Relaxed surfaces of Nb3Al2N (P4132)

Miller indices refer to the conventional cell with roughly a = 7.1 Å. A slab's termination, or an adsorbate's site, needn't be the most stable one. Unless it was free, the lattice is the bulk crystal's, which may come from another functional.

A (110) slab (16 Al, 8 N and 24 Nb atoms), relaxed in RPBE:
48
Lattice="7.0919 0 0 0 10.0294 0 0 0 24.0029" pbc="T T F"
Al 4.007 2.463 7.513
Al 4.857 5.059 7.513
Nb 5.529 7.832 7.607
Nb 3.336 9.72 7.607
Al 5.926 0.638 8.057
Al 2.939 6.884 8.057
N 0.886 3.761 8.463
Nb 1.47 1.708 8.749
Nb 0.303 5.814 8.749
Nb 0.886 8.776 9.031
Nb 6.16 3.297 9.435
Nb 2.705 4.225 9.435
N 6.197 7.548 9.532
N 2.668 10.003 9.532
Nb 4.432 8.776 10.025
Nb 3.844 1.673 10.337
Nb 5.021 5.849 10.337
Al 6.564 0.726 10.682
N 4.432 3.761 10.741
Al 2.301 6.796 10.682
Al 1.279 2.489 11.464
Al 0.494 5.033 11.464
Nb 6.785 7.937 11.6
Nb 2.08 9.615 11.6
Nb 5.626 2.922 12.403
Nb 3.239 4.6 12.403
Al 4.825 0.018 12.539
Al 4.04 7.504 12.539
Al 3.018 1.781 13.321
Al 5.847 5.741 13.321
N 0.886 8.776 13.262
Nb 0.298 0.834 13.666
Nb 1.475 6.688 13.666
Nb 0.886 3.761 13.978
N 6.214 2.534 14.471
N 2.651 4.989 14.471
Nb 6.251 8.312 14.568
Nb 2.614 9.24 14.568
Nb 4.432 3.761 14.972
Nb 5.016 0.799 15.253
Nb 3.849 6.723 15.253
N 4.432 8.776 15.54
Al 2.38 1.869 15.946
Al 6.485 5.653 15.946
Nb 6.882 2.817 16.395
Nb 1.983 4.705 16.395
Al 0.461 0.045 16.49
Al 1.312 7.477 16.49

A (110) slab with O added as an adsorbate (16 Al, 8 N, 24 Nb and 1 O atoms), relaxed in RPBE with the first 24 atoms held:
49
Lattice="7.0919 0 0 0 10.0294 0 0 0 24.0029" pbc="T T F"
Al 4.007 2.463 6.263
Al 4.857 5.059 6.263
Nb 5.529 7.832 6.357
Nb 3.336 9.72 6.357
Al 5.926 0.638 6.807
Al 2.939 6.884 6.807
N 0.886 3.761 7.213
Nb 1.47 1.708 7.499
Nb 0.303 5.814 7.499
Nb 0.886 8.776 7.781
Nb 6.16 3.297 8.185
Nb 2.705 4.225 8.185
N 6.197 7.548 8.282
N 2.668 10.003 8.282
Nb 4.432 8.776 8.775
Nb 3.844 1.673 9.087
Nb 5.021 5.849 9.087
Al 6.564 0.726 9.432
Al 2.301 6.796 9.432
N 4.432 3.761 9.491
Al 1.279 2.489 10.214
Al 0.494 5.033 10.214
Nb 6.785 7.937 10.35
Nb 2.08 9.615 10.35
Nb 5.632 2.923 11.17
Nb 3.233 4.599 11.17
Al 4.824 0.021 11.29
Al 4.041 7.501 11.29
Al 3.027 1.795 12.037
Al 5.839 5.727 12.037
N 0.886 8.776 12.013
Nb 0.28 0.825 12.392
Nb 1.494 6.698 12.392
Nb 0.887 3.761 12.802
N 6.203 2.518 13.243
N 2.662 5.004 13.243
Nb 6.23 8.312 13.289
Nb 2.635 9.24 13.289
Nb 4.433 3.761 13.774
Nb 4.986 0.798 14.012
Nb 3.88 6.724 14.012
N 4.432 8.776 14.32
Al 2.367 1.786 14.569
Al 6.499 5.735 14.569
Al 0.446 0.023 15.226
Nb 6.902 2.774 15.24
Nb 1.964 4.748 15.24
Al 1.327 7.5 15.226
O 0.891 3.758 16.558

A (110) slab with O added as an adsorbate (16 Al, 8 N, 24 Nb and 1 O atoms), relaxed in RPBE with the first 24 atoms held:
49
Lattice="7.0919 0 0 0 10.0294 0 0 0 24.0029" pbc="T T F"
Al 4.007 2.463 6.263
Al 4.857 5.059 6.263
Nb 5.529 7.832 6.357
Nb 3.336 9.72 6.357
Al 5.926 0.638 6.807
Al 2.939 6.884 6.807
N 0.886 3.761 7.213
Nb 1.47 1.708 7.499
Nb 0.303 5.814 7.499
Nb 0.886 8.776 7.781
Nb 6.16 3.297 8.185
Nb 2.705 4.225 8.185
N 6.197 7.548 8.282
N 2.668 10.003 8.282
Nb 4.432 8.776 8.775
Nb 3.844 1.673 9.087
Nb 5.021 5.849 9.087
Al 6.564 0.726 9.432
Al 2.301 6.796 9.432
N 4.432 3.761 9.491
Al 1.279 2.489 10.214
Al 0.494 5.033 10.214
Nb 6.785 7.937 10.35
Nb 2.08 9.615 10.35
Nb 5.625 2.925 11.156
Nb 3.228 4.596 11.157
Al 4.818 0.027 11.293
Al 4.044 7.51 11.284
N 0.888 8.78 12.012
Al 2.996 1.785 12.099
Al 5.847 5.736 12.055
Nb 0.283 0.828 12.401
Nb 1.486 6.702 12.387
Nb 0.895 3.761 12.764
N 6.185 2.521 13.217
N 2.642 5.033 13.22
Nb 6.242 8.302 13.299
Nb 2.6 9.25 13.336
Nb 4.413 3.774 13.712
Nb 4.995 0.8 14.017
Nb 3.871 6.729 13.99
N 4.43 8.77 14.291
Al 6.492 5.652 14.652
Al 2.425 1.851 14.808
Nb 6.874 2.757 15.135
Nb 2.002 4.652 15.202
Al 1.329 7.455 15.22
Al 0.417 10.014 15.214
O 1.69 2.994 16.227
